Relaxed structures from a DFT study of these cases:
- tricarbonyl(trimethylenemethane)ruthenium adsorbed on a full inhibitor layer of (dimethylamino)trimethylsilane (bound by SiMe3(NMe2) + H* → SiC3H9* + C2H7N; 2.7 per nm²) on amorphous MoO3 with 4.1 OH per nm² (a model of molybdenum's native oxide)
- the reaction O-H* + Ru(tmm)(CO)3 → O-Ru(CO)3(tmm·H)* (Ru(tmm)(CO)3 = tricarbonyl(trimethylenemethane)ruthenium) at a full inhibitor layer of (dimethylamino)trimethylsilane (bound by SiMe3(NMe2) + H* → SiC3H9* + C2H7N; 2.7 per nm²) on amorphous MoO3 with 4.1 OH per nm² (a model of molybdenum's native oxide)
- the reaction Ru(tmm)(CO)3 → Ru(tmm)(CO)2* + CO (Ru(tmm)(CO)3 = tricarbonyl(trimethylenemethane)ruthenium) at a full inhibitor layer of (dimethylamino)trimethylsilane (bound by SiMe3(NMe2) + H* → SiC3H9* + C2H7N; 2.7 per nm²) on amorphous MoO3 with 4.1 OH per nm² (a model of molybdenum's native oxide)
- tricarbonyl(trimethylenemethane)ruthenium adsorbed on a full inhibitor layer of (dimethylamino)trimethylsilane (bound by SiMe3(NMe2) + H* → SiC3H9* + C2H7N; 2.7 per nm²), less one molecule per cell, on amorphous MoO3 with 4.1 OH per nm² (a model of molybdenum's native oxide)
- the reaction O-H* + Ru(tmm)(CO)3 → O-Ru(CO)3(tmm·H)* (Ru(tmm)(CO)3 = tricarbonyl(trimethylenemethane)ruthenium) at a full inhibitor layer of (dimethylamino)trimethylsilane (bound by SiMe3(NMe2) + H* → SiC3H9* + C2H7N; 2.7 per nm²), less one molecule per cell, on amorphous MoO3 with 4.1 OH per nm² (a model of molybdenum's native oxide)
- the reaction Ru(tmm)(CO)3 → Ru(tmm)(CO)2* + CO (Ru(tmm)(CO)3 = tricarbonyl(trimethylenemethane)ruthenium) at a full inhibitor layer of (dimethylamino)trimethylsilane (bound by SiMe3(NMe2) + H* → SiC3H9* + C2H7N; 2.7 per nm²), less one molecule per cell, on amorphous MoO3 with 4.1 OH per nm² (a model of molybdenum's native oxide)

They can include metastable forms and reference structures, such as a clean host or a free molecule. Learned potentials proposed many of the starting structures, and made any amorphous part.

A slab (C19H44Mo24O78RuSi4), relaxed in r2SCAN+rVV10 with the first 43 atoms held:
170
Lattice="13 0 0 -6.5 11.2583 0 0 0 32.5" pbc="T T F"
O -2.151 4.494 6
O -0.95 9.185 7.229
O 8.567 1.091 7.396
Mo -2.117 4.834 7.626
O -1.539 6.527 7.747
O 6.435 5.624 7.984
O 9.152 5.327 8.115
O -0.499 4.087 8.322
O 10.257 3.019 8.43
O 5.813 8.746 8.506
O 2.169 2.164 8.592
O 3.189 4.625 8.637
Mo -1.074 8.255 8.609
O 0.763 7.199 8.722
Mo 8.963 1.84 8.828
O 2.924 8.847 8.979
O 7.749 3.328 9.081
Mo 7.602 5.463 9.164
O -2.623 8.65 9.317
O 4.824 2.537 9.488
Mo 2.947 3.269 9.6
O 0.022 9.267 9.84
O 9.829 0.616 9.915
O -0.38 1.605 9.937
O 7.693 7.056 9.885
Mo 1.635 8.255 9.87
Mo -0.291 3.282 9.985
O -5.095 9.765 10.029
O 7.378 1.193 10.089
Mo 6.277 8.704 10.109
O -2.503 11.09 10.23
Mo 6.331 2.698 10.397
O 1.331 3.843 10.587
O 6.424 4.612 10.554
O -1.199 6.78 10.633
O 5.244 7.024 10.683
O 5.21 9.742 10.908
Mo -3.538 9.984 10.949
O 9.081 5.018 10.977
O -1.529 3.874 11.064
O 2.178 7.141 11.236
O 3.85 4.557 11.278
O 2.118 9.838 11.312
O 3.019 2.078 11.48
Mo 8.991 0.261 11.622
O 9.034 2.458 11.694
Mo 4.916 5.752 11.888
O -2.684 8.609 11.985
O 5.977 2.45 12.052
Mo 9.664 4.031 12.274
Mo -1.496 7.239 12.258
O 7.335 8.254 12.295
O -4.092 10.889 12.36
O 10.304 0.234 12.651
O 0.173 7.724 12.764
O 7.506 0.504 12.866
O 0.775 1.9 13.022
O -2.144 5.772 12.963
Mo 2.701 1.666 13.135
O 6.093 5.069 13.081
O 3.926 6.679 13.077
Mo 1.983 7.096 13.211
O 11.094 3.06 13.424
O 4.521 0.848 13.603
O 8.608 4.417 13.605
O 1.511 5.648 13.927
Mo 6.249 1.172 14.01
O 3.121 3.063 13.975
Mo 7.178 8.399 14.016
Mo -0.565 2.253 14.259
O 5.793 9.427 14.342
O 2.218 8.293 14.416
O -1.784 8.131 14.467
O 6.599 2.849 14.646
O 6.999 6.771 14.725
O -4.386 9.094 14.827
O 2.056 0.677 14.95
Mo 6.767 4.771 14.918
H 2.837 9.63 14.886
O 11.933 0.801 15.097
O 3.349 10.44 15.194
O 6.513 0.222 15.371
O 0.108 3.327 15.399
H -0.609 4.86 15.802
O 5.358 4.915 15.804
Mo -2.529 8.427 15.98
O -2.606 10.358 15.959
O 10.276 3.315 16.099
O -1.229 5.546 16.134
Mo 4.905 10.212 16.122
O 8.043 4.771 16.165
O -3.467 6.912 16.218
H 4.611 2.506 16.449
Mo -4.37 10.892 16.367
O 6.891 10.428 16.536
Mo 10.056 4.928 16.601
O 4.735 8.618 16.607
H 2.042 3.846 16.837
H 8.777 1.51 16.891
H 1.869 7.913 16.866
H 1.543 9.65 16.915
O -1.204 8.3 17.2
H 6.506 7.361 17.296
C 4.772 2.298 17.512
C 1.595 8.742 17.521
O -3.999 9.194 17.507
H 5.348 1.376 17.594
O 4.476 11.103 17.647
O 2.339 0.856 17.684
H 5.37 3.127 17.902
C 2.112 3.717 17.919
C 8.713 1.483 17.98
H -1.048 2.639 17.953
H 7.54 6.215 18.144
C 7.002 7.158 18.243
H 7.925 0.78 18.263
Si 3.113 2.222 18.338
H 8.427 2.479 18.323
H 1.1 3.667 18.324
H 2.605 4.601 18.332
O 10.028 4.892 18.294
H 2.399 8.865 18.252
Si -0.011 8.445 18.381
H -0.015 6.014 18.631
Si 10.331 0.96 18.731
H -0.563 10.809 18.712
Si -4.843 8.509 18.784
C 11.662 2.236 18.926
H 6.218 7.026 18.994
H 6.427 10.286 19.094
C 0.002 6.852 19.333
H -0.461 1.761 19.376
C -0.486 9.946 19.379
H 7.611 4.239 19.472
H -3.001 7.005 19.476
H -1.653 3.068 19.559
C 7.242 9.866 19.683
H 0.92 6.777 19.923
H -1.443 9.827 19.886
H 6.2 2.293 20.03
H -0.849 6.749 20.006
C -3.608 7.768 19.966
H -5.084 10.68 19.962
H 0.275 10.172 20.131
C 3.173 1.853 20.159
O 4.213 5.49 20.219
H 2.9 10.444 20.186
C 10.055 0.048 20.331
H 3.699 0.915 20.353
H -2.955 8.509 20.427
C 7.992 4.218 20.485
H 2.162 1.768 20.566
H 6.819 9.455 20.605
H 3.689 2.643 20.709
H 8.847 4.855 20.67
H -4.164 7.278 20.771
H 4.494 10.955 20.763
C 5.021 5.061 20.91
C 6.595 2.331 21.037
H 9.576 0.71 21.059
C 7.817 3.037 21.269
H 6.341 1.496 21.68
Ru 6.381 4.335 22.034
C 8.195 3.16 22.643
C 6.915 6.006 22.793
H 9.048 3.778 22.895
O 7.269 7.003 23.229
H 7.982 2.341 23.319
C 5.23 3.768 23.457
O 4.556 3.392 24.301

A slab (C19H44Mo24O78RuSi4), relaxed in r2SCAN+rVV10 with the first 43 atoms held:
170
Lattice="13 0 0 -6.5 11.2583 0 0 0 32.5" pbc="T T F"
O -2.151 4.494 6
O -0.95 9.185 7.229
O 8.567 1.091 7.396
Mo -2.117 4.834 7.626
O -1.539 6.527 7.747
O 6.435 5.624 7.984
O 9.152 5.327 8.115
O -0.499 4.087 8.322
O 10.257 3.019 8.43
O 5.813 8.746 8.506
O 2.169 2.164 8.592
O 3.189 4.625 8.637
Mo -1.074 8.255 8.609
O 0.763 7.199 8.722
Mo 8.963 1.84 8.828
O 2.924 8.847 8.979
O 7.749 3.328 9.081
Mo 7.602 5.463 9.164
O -2.623 8.65 9.317
O 4.824 2.537 9.488
Mo 2.947 3.269 9.6
O 0.022 9.267 9.84
O 9.829 0.616 9.915
O -0.38 1.605 9.937
O 7.693 7.056 9.885
Mo 1.635 8.255 9.87
Mo -0.291 3.282 9.985
O -5.095 9.765 10.029
O 7.378 1.193 10.089
Mo 6.277 8.704 10.109
O -2.503 11.09 10.23
Mo 6.331 2.698 10.397
O 1.331 3.843 10.587
O 6.424 4.612 10.554
O -1.199 6.78 10.633
O 5.244 7.024 10.683
O 5.21 9.742 10.908
Mo -3.538 9.984 10.949
O 9.081 5.018 10.977
O -1.529 3.874 11.064
O 2.178 7.141 11.236
O 3.85 4.557 11.278
O 2.118 9.838 11.312
O 3.026 2.076 11.468
Mo 9.003 0.256 11.627
O 9.052 2.454 11.706
Mo 4.917 5.753 11.89
O -2.708 8.593 11.985
O 5.977 2.451 12.052
Mo 9.667 4.036 12.279
Mo -1.499 7.24 12.258
O 7.195 8.279 12.375
O -4.092 10.893 12.354
O 10.295 0.21 12.682
O 7.505 0.497 12.838
O 0.168 7.75 12.756
O 0.795 1.93 13.03
O -2.13 5.763 12.957
Mo 2.72 1.677 13.129
O 6.082 5.064 13.097
O 3.935 6.699 13.069
Mo 2.01 7.208 13.197
O 11.106 3.075 13.453
O 4.525 0.838 13.59
O 8.608 4.418 13.608
Mo 6.256 1.154 13.993
O 3.152 3.079 13.954
O 1.559 5.842 14.073
Mo 7.086 8.391 14.104
O 2.294 8.537 14.242
Mo -0.536 2.283 14.276
O -1.808 8.079 14.469
O 6.611 2.824 14.637
O 5.704 9.382 14.55
O 6.965 6.742 14.789
O -4.454 9.103 14.843
O 2.095 0.686 14.938
Mo 6.746 4.749 14.932
H 2.888 9.763 14.955
O 11.987 0.82 15.103
O 6.53 0.181 15.334
O 0.139 3.358 15.419
O 3.358 10.517 15.423
H -0.651 4.817 15.828
O 5.338 4.84 15.827
O -2.576 10.299 15.916
Mo -2.52 8.367 16
O 10.26 3.258 16.178
O 8.027 4.73 16.177
O -1.275 5.505 16.156
O -3.496 6.88 16.219
H 1.757 7.828 16.212
Mo 4.937 10.351 16.313
Mo -4.309 10.894 16.346
H 5.029 2.291 16.591
Mo 10.015 4.88 16.637
O -6.062 10.522 16.605
H 1.239 6.203 16.676
H 2.531 3.819 16.946
O 4.783 8.819 16.986
C 1.525 7.183 17.057
O -1.189 8.186 17.205
H 8.742 1.88 17.517
O -3.977 9.172 17.477
C 5.106 1.974 17.634
H 2.446 7.066 17.636
H 6.492 7.281 17.556
O 11.074 0.157 17.736
O 2.508 0.839 17.659
H 5.526 0.967 17.653
H 0.856 10.265 17.831
H -0.828 2.912 17.978
C 2.595 3.673 18.028
H 5.806 2.653 18.127
Si 0.211 7.916 18.119
H 7.718 6.187 18.22
O 9.984 4.896 18.331
Si 3.427 2.061 18.403
H 1.588 3.737 18.444
H 3.19 4.498 18.434
C 7.145 7.094 18.41
C 8.915 1.79 18.589
C 0.673 9.623 18.698
Si -4.755 8.536 18.815
H 8.202 1.069 18.995
Si 10.649 1.231 18.966
C -0.99 2.493 18.972
H 8.721 2.763 19.047
H -0.832 5.925 19.135
H 6.235 9.944 19.231
H -0.065 2.003 19.29
H 6.503 6.892 19.272
H 1.588 9.602 19.297
H -0.117 10.078 19.301
C -0.201 6.74 19.501
H 4.417 7.537 19.53
H -5.291 10.877 19.496
H -2.877 7.128 19.558
C 7.249 9.895 19.629
H -1.2 3.311 19.664
H 0.728 6.287 19.855
H 2.631 7.492 19.952
C -3.418 7.975 19.98
C 3.42 1.577 20.199
H -2.705 8.775 20.198
H 3.821 0.567 20.317
O 6.05 4.206 20.265
H -0.702 7.207 20.348
C 3.656 7.462 20.298
H 3.536 10.633 20.489
C 10.634 0.285 20.572
H 2.412 1.595 20.618
H 7.178 9.71 20.704
H 4.041 2.252 20.792
H 11.633 0.007 20.91
C 5.281 4.819 20.851
H -3.856 7.645 20.927
H 10.175 0.91 21.344
O 1.537 4.138 21.339
H 6.08 7.764 21.37
C 2.478 4.768 21.504
C 3.933 7.929 21.619
Ru 4.014 5.86 21.838
C 5.267 7.7 22.08
H 1.873 7.703 22.259
C 2.907 7.664 22.579
H 5.512 7.933 23.109
C 4.414 5.113 23.551
H 3.094 7.894 23.621
O 4.656 4.711 24.594

A slab (C19H44Mo24O78RuSi4), relaxed in r2SCAN+rVV10 with the first 43 atoms held:
170
Lattice="13 0 0 -6.5 11.2583 0 0 0 32.5" pbc="T T F"
O -2.151 4.494 6
O -0.95 9.185 7.229
O 8.567 1.091 7.396
Mo -2.117 4.834 7.626
O -1.539 6.527 7.747
O 6.435 5.624 7.984
O 9.152 5.327 8.115
O -0.499 4.087 8.322
O 10.257 3.019 8.43
O 5.813 8.746 8.506
O 2.169 2.164 8.592
O 3.189 4.625 8.637
Mo -1.074 8.255 8.609
O 0.763 7.199 8.722
Mo 8.963 1.84 8.828
O 2.924 8.847 8.979
O 7.749 3.328 9.081
Mo 7.602 5.463 9.164
O -2.623 8.65 9.317
O 4.824 2.537 9.488
Mo 2.947 3.269 9.6
O 0.022 9.267 9.84
O 9.829 0.616 9.915
O -0.38 1.605 9.937
O 7.693 7.056 9.885
Mo 1.635 8.255 9.87
Mo -0.291 3.282 9.985
O -5.095 9.765 10.029
O 7.378 1.193 10.089
Mo 6.277 8.704 10.109
O -2.503 11.09 10.23
Mo 6.331 2.698 10.397
O 1.331 3.843 10.587
O 6.424 4.612 10.554
O -1.199 6.78 10.633
O 5.244 7.024 10.683
O 5.21 9.742 10.908
Mo -3.538 9.984 10.949
O 9.081 5.018 10.977
O -1.529 3.874 11.064
O 2.178 7.141 11.236
O 3.85 4.557 11.278
O 2.118 9.838 11.312
O 3.058 2.074 11.453
Mo 9.004 0.256 11.624
O 9.043 2.453 11.697
Mo 4.914 5.754 11.89
O -2.706 8.594 11.986
O 5.982 2.446 12.053
Mo 9.662 4.031 12.276
Mo -1.501 7.236 12.259
O 7.195 8.292 12.37
O -4.091 10.898 12.352
O 10.303 0.212 12.669
O 0.165 7.739 12.766
O 7.516 0.494 12.861
O 0.831 1.961 12.97
O -2.135 5.757 12.952
Mo 2.748 1.678 13.113
O 6.084 5.061 13.09
O 3.933 6.695 13.072
Mo 2.008 7.21 13.213
O 11.097 3.061 13.426
O 4.536 0.817 13.58
O 8.608 4.405 13.614
O 3.187 3.078 13.94
Mo 6.259 1.149 14.004
O 1.567 5.854 14.113
Mo 7.106 8.375 14.103
Mo -0.515 2.277 14.204
O 2.3 8.536 14.251
O -1.824 8.053 14.476
O 6.583 2.826 14.643
O 5.703 9.304 14.593
O 7.031 6.715 14.762
O -4.44 9.1 14.841
O 2.115 0.703 14.927
Mo 6.745 4.744 14.925
H 2.929 9.779 14.947
O 12.052 0.779 14.98
O 6.519 0.202 15.367
O 0.126 3.34 15.373
O 3.398 10.54 15.398
H -0.661 4.779 15.789
O 5.33 4.881 15.804
O -2.561 10.292 15.905
Mo -2.538 8.337 16.009
O -1.301 5.458 16.108
O 10.232 3.196 16.166
O 8.011 4.7 16.191
O -3.504 6.853 16.239
Mo 4.98 10.431 16.303
Mo -4.271 10.902 16.328
H 2.349 3.78 16.563
Mo 10.006 4.82 16.616
H 1.569 7.017 16.563
O -6.035 10.526 16.576
H 4.984 2.361 16.68
H 1.808 8.762 16.718
O 4.755 8.983 17.121
O -1.21 8.157 17.213
H 6.527 7.407 17.324
C 1.626 7.843 17.276
H 8.212 0.652 17.536
O -3.958 9.175 17.475
O 11.148 0.398 17.61
O 2.531 0.842 17.647
C 2.224 3.692 17.645
C 4.951 2.288 17.77
H 8.612 2.327 17.909
H 1.156 3.599 17.854
H 2.492 7.663 17.92
H 5.498 1.389 18.062
H 2.587 4.618 18.099
H 5.474 3.166 18.159
H 7.495 6.238 18.224
C 8.565 1.321 18.325
Si 3.178 2.262 18.318
O 9.999 4.825 18.311
C 7.005 7.21 18.284
Si 0.085 7.961 18.284
H -0.387 5.57 18.627
H 0.271 10.378 18.712
Si -4.779 8.526 18.784
Si 10.218 0.775 18.968
H 6.206 7.146 19.027
H 7.833 1.315 19.137
H 6.631 10.429 19.126
H -1.714 2.975 19.283
C -0.157 6.413 19.28
C 0.028 9.506 19.322
H -2.99 6.942 19.403
H 3.133 9.658 19.365
H 7.417 4.072 19.464
H -0.965 9.658 19.75
C -5.591 9.931 19.705
H 0.785 6.191 19.792
C 11.149 2.081 19.895
C -3.502 7.764 19.904
O 4.033 5.6 19.975
H -0.942 6.492 20.03
C 3.567 10.465 19.959
H -4.85 10.682 19.988
H 0.747 9.455 20.143
H -0.872 1.707 20.205
C 2.965 2.033 20.151
H -2.762 8.491 20.245
H 4.537 10.126 20.328
H 1.907 1.945 20.406
H 5.94 2.331 20.393
H 3.475 1.132 20.501
C 7.79 4.251 20.465
H 8.657 4.895 20.528
H 6.962 9.547 20.627
H 3.373 2.881 20.705
C 4.833 5.26 20.722
H 10.601 2.38 20.792
H -3.995 7.356 20.791
H 2.919 10.635 20.823
C 6.343 2.547 21.374
C 7.584 3.254 21.467
Ru 6.176 4.707 21.961
H 6.072 1.858 22.165
C 6.722 6.479 22.42
O 7.062 7.536 22.7
C 7.965 3.634 22.791
H 8.83 4.273 22.92
C 5.011 4.433 23.455
H 7.735 2.969 23.614
O 4.328 4.23 24.349

A slab (C12H38Mo24O75Si4), relaxed in r2SCAN+rVV10 with the first 43 atoms held:
153
Lattice="13 0 0 -6.5 11.2583 0 0 0 27.5" pbc="T T F"
O -2.151 4.494 6
O -0.95 9.185 7.229
O 8.567 1.091 7.396
Mo -2.117 4.834 7.626
O -1.539 6.527 7.747
O 6.435 5.624 7.984
O 9.152 5.327 8.115
O -0.499 4.087 8.322
O 10.257 3.019 8.43
O 5.813 8.746 8.506
O 2.169 2.164 8.592
O 3.189 4.625 8.637
Mo -1.074 8.255 8.609
O 0.763 7.199 8.722
Mo 8.963 1.84 8.828
O 2.924 8.847 8.979
O 7.749 3.328 9.081
Mo 7.602 5.463 9.164
O -2.623 8.65 9.317
O 4.824 2.537 9.488
Mo 2.947 3.269 9.6
O 0.022 9.267 9.84
O 9.829 0.616 9.915
O -0.38 1.605 9.937
O 7.693 7.056 9.885
Mo 1.635 8.255 9.87
Mo -0.291 3.282 9.985
O -5.095 9.765 10.029
O 7.378 1.193 10.089
Mo 6.277 8.704 10.109
O -2.503 11.09 10.23
Mo 6.331 2.698 10.397
O 1.331 3.843 10.587
O 6.424 4.612 10.554
O -1.199 6.78 10.633
O 5.244 7.024 10.683
O 5.21 9.742 10.907
Mo -3.538 9.984 10.949
O 9.081 5.018 10.977
O -1.529 3.874 11.064
O 2.178 7.141 11.236
O 3.85 4.557 11.278
O 2.118 9.838 11.312
O 3.021 2.078 11.483
Mo 8.995 0.26 11.622
O 9.038 2.457 11.698
Mo 4.914 5.752 11.888
O -2.687 8.608 11.986
O 5.976 2.448 12.052
Mo 9.663 4.032 12.275
Mo -1.496 7.239 12.258
O 7.314 8.263 12.308
O -4.092 10.89 12.36
O 10.305 0.23 12.655
O 0.171 7.728 12.768
O 7.505 0.501 12.854
O 0.784 1.91 13.035
O -2.14 5.771 12.963
Mo 2.709 1.665 13.139
O 6.091 5.066 13.079
O 3.925 6.679 13.077
Mo 1.981 7.092 13.211
O 11.1 3.068 13.432
O 4.524 0.84 13.602
O 8.604 4.418 13.603
O 1.508 5.638 13.914
Mo 6.254 1.164 14.004
O 3.136 3.062 13.977
Mo 7.163 8.397 14.031
Mo -0.559 2.265 14.267
O 2.217 8.278 14.428
O 5.781 9.424 14.381
O -1.803 8.108 14.473
O 6.612 2.839 14.64
O 6.983 6.766 14.728
O -4.398 9.085 14.84
Mo 6.758 4.762 14.917
H 2.837 9.616 14.895
O 2.065 0.68 14.962
O 11.934 0.807 15.091
O 3.343 10.431 15.204
O 6.529 0.202 15.354
O 0.105 3.331 15.42
O 5.343 4.894 15.797
H -0.621 4.84 15.893
Mo -2.535 8.418 15.989
O -2.609 10.347 15.959
O 10.245 3.313 16.111
Mo 4.896 10.241 16.142
O 8.026 4.774 16.165
H 4.647 2.466 16.337
O -1.233 5.52 16.252
O -3.467 6.901 16.256
Mo -4.367 10.896 16.38
O 6.891 10.454 16.556
Mo 10.03 4.914 16.653
O 4.739 8.662 16.679
H 2.123 3.835 16.821
H 1.907 8.022 16.886
H 1.501 9.742 16.933
H 8.73 1.775 17.172
H 6.591 7.309 17.232
O -1.195 8.306 17.194
H 5.319 1.198 17.373
C 4.841 2.178 17.374
C 1.587 8.836 17.538
O -4 9.19 17.511
O 4.462 11.177 17.639
O 2.36 0.855 17.702
H 5.543 2.909 17.784
H -0.942 2.666 17.873
C 2.265 3.726 17.898
C 8.769 1.601 18.248
H 2.826 4.598 18.249
C 6.987 7.152 18.233
Si 3.231 2.196 18.284
O 9.944 4.835 18.342
H 7.482 6.18 18.251
H 2.376 8.997 18.278
H 1.284 3.732 18.376
Si -0.012 8.467 18.382
H 8.028 0.84 18.502
H 0.111 6.036 18.579
Si 10.454 1.035 18.792
H 8.496 2.532 18.751
Si -4.84 8.488 18.782
H -0.57 10.822 18.789
C -1.172 2.28 18.868
H 6.131 7.11 18.913
H 6.449 10.274 19.106
H -0.277 1.785 19.256
C 0.047 6.855 19.299
H -2.942 7.032 19.42
C -0.536 9.926 19.414
H -1.418 3.124 19.514
C 7.265 9.851 19.692
H -0.827 6.688 19.928
H 0.937 6.819 19.934
C -3.603 7.722 19.946
H -1.521 9.787 19.858
H -5.053 10.663 19.961
C 3.402 1.885 20.108
H 0.18 10.109 20.221
H 3.927 0.947 20.303
H 3.143 10.512 20.308
C 10.303 0.118 20.407
H -3.004 8.456 20.485
H 2.425 1.84 20.596
H 3.972 2.691 20.578
H 6.844 9.448 20.618
H 8.852 7.129 20.688
H 4.769 11.03 20.776
H 9.87 0.777 21.165

A slab (C19H44Mo24O78RuSi4), relaxed in r2SCAN+rVV10 with the first 43 atoms held:
170
Lattice="13 0 0 -6.5 11.2583 0 0 0 32.5" pbc="T T F"
O -2.151 4.494 6
O -0.95 9.185 7.229
O 8.567 1.091 7.396
Mo -2.117 4.834 7.626
O -1.539 6.527 7.747
O 6.435 5.624 7.984
O 9.152 5.327 8.115
O -0.499 4.087 8.322
O 10.257 3.019 8.43
O 5.813 8.746 8.506
O 2.169 2.164 8.592
O 3.189 4.625 8.637
Mo -1.074 8.255 8.609
O 0.763 7.199 8.722
Mo 8.963 1.84 8.828
O 2.924 8.847 8.979
O 7.749 3.328 9.081
Mo 7.602 5.463 9.164
O -2.623 8.65 9.317
O 4.824 2.537 9.488
Mo 2.947 3.269 9.6
O 0.022 9.267 9.84
O 9.829 0.616 9.915
O -0.38 1.605 9.937
O 7.693 7.056 9.885
Mo 1.635 8.255 9.87
Mo -0.291 3.282 9.985
O -5.095 9.765 10.029
O 7.378 1.193 10.089
Mo 6.277 8.704 10.109
O -2.503 11.09 10.23
Mo 6.331 2.698 10.397
O 1.331 3.843 10.587
O 6.424 4.612 10.554
O -1.199 6.78 10.633
O 5.244 7.024 10.683
O 5.21 9.742 10.908
Mo -3.538 9.984 10.949
O 9.081 5.018 10.977
O -1.529 3.874 11.064
O 2.178 7.141 11.236
O 3.85 4.557 11.278
O 2.118 9.838 11.312
O 3.009 2.071 11.447
Mo 8.989 0.265 11.619
O 9.031 2.464 11.718
Mo 4.917 5.751 11.885
O -2.641 8.644 12.026
O 5.971 2.454 12.052
Mo 9.633 4.049 12.309
Mo -1.499 7.228 12.255
O 7.413 8.219 12.31
O -4.107 10.889 12.351
O 10.295 0.242 12.658
O 7.488 0.499 12.834
O 0.156 7.687 12.815
O 0.749 1.892 12.999
O 6.106 5.093 13.044
O -2.172 5.772 12.954
Mo 2.675 1.681 13.103
O 3.93 6.693 13.085
Mo 1.99 7.014 13.195
O 11.048 3.098 13.502
O 4.498 0.866 13.572
O 8.552 4.425 13.622
O 1.519 5.499 13.743
O 3.093 3.081 13.938
Mo 6.23 1.165 13.977
Mo 7.184 8.377 14.019
Mo -0.596 2.226 14.252
O 5.824 9.481 14.252
O 2.158 8.099 14.528
O 6.611 2.819 14.652
O 6.909 6.785 14.739
O -1.848 7.964 14.663
O 2.063 0.687 14.901
Mo 6.686 4.747 14.946
O -4.411 9.048 14.912
H 2.786 9.404 14.88
O 11.825 0.775 15.079
O 3.306 10.244 15.138
O 6.484 0.163 15.302
O 0.096 3.215 15.428
O 5.164 4.865 15.637
H 0.156 6.62 15.649
O -2.623 10.34 15.935
Mo 4.897 10.124 16
H 4.528 2.301 16.14
Mo -2.605 8.439 16.116
H 9.285 1.749 16.229
O 7.751 4.848 16.32
Mo -4.397 10.935 16.338
O 10.375 4.04 16.486
H 1.661 6.233 16.462
O -3.6 6.953 16.54
O 4.887 8.524 16.517
O 6.89 10.474 16.491
C 0.593 6.383 16.62
H 1.191 9.693 16.553
H 2.133 3.872 16.661
H 0.145 5.449 16.955
H 8.204 0.732 17.187
C 8.924 1.55 17.241
C 4.787 2.105 17.186
H 5.215 1.103 17.252
O -1.31 8.308 17.366
H -0.795 2.5 17.527
H 5.553 2.833 17.455
Mo 9.665 5.209 17.484
O 2.291 0.938 17.632
H 8.416 2.452 17.582
C 1.296 9.276 17.554
O -4.001 9.384 17.629
O 4.491 10.974 17.563
C 2.265 3.78 17.74
H 2.35 9.045 17.728
Si 0.251 7.763 17.79
Si 3.215 2.258 18.144
H 2.794 4.668 18.089
H 6.507 7.795 18.058
H 1.273 3.766 18.195
Si 10.353 1.069 18.322
O -2.006 5.873 18.341
H 0.993 10.045 18.27
C -1.231 2.258 18.499
O 5.188 5.236 18.673
H 7.664 6.668 18.756
O 8.757 4.43 18.859
C 7.159 7.62 18.917
H -1.54 3.201 18.953
H -0.459 1.804 19.127
Si -4.657 9.034 19.107
H 6.544 10.732 19.139
C 6.054 4.797 19.265
O 6.722 1.074 19.617
C 0.336 7.31 19.595
C 7.034 2.158 19.78
H -0.118 6.341 19.795
H 6.524 7.516 19.8
C -5.635 10.461 19.805
H 1.39 7.276 19.887
H -2.639 7.809 19.87
H 2.66 10.83 19.898
H 1.471 0.088 19.985
C 9.866 0.399 19.996
C 3.416 2.049 19.984
H -0.152 8.063 20.218
C -3.198 8.68 20.217
H -2.517 9.536 20.181
H 3.921 1.12 20.255
H -2.557 5.646 20.341
H 4.001 2.883 20.377
Ru 7.38 3.967 20.381
H 10.759 0.027 20.506
H 2.448 2.08 20.489
H 9.408 1.157 20.63
H 6.932 10.145 20.76
H -2.024 4.06 20.918
C -2.547 4.974 21.194
H 8.328 6.611 21.168
H -3.483 8.53 21.262
C 6.101 3.738 21.705
C 9.096 4.696 21.742
C 8.075 5.681 21.66
H -1.978 5.46 21.994
H 9.554 2.638 22.058
C 8.787 3.395 22.158
O 5.326 3.639 22.542
H 7.34 5.768 22.453
H 8.057 3.205 22.935
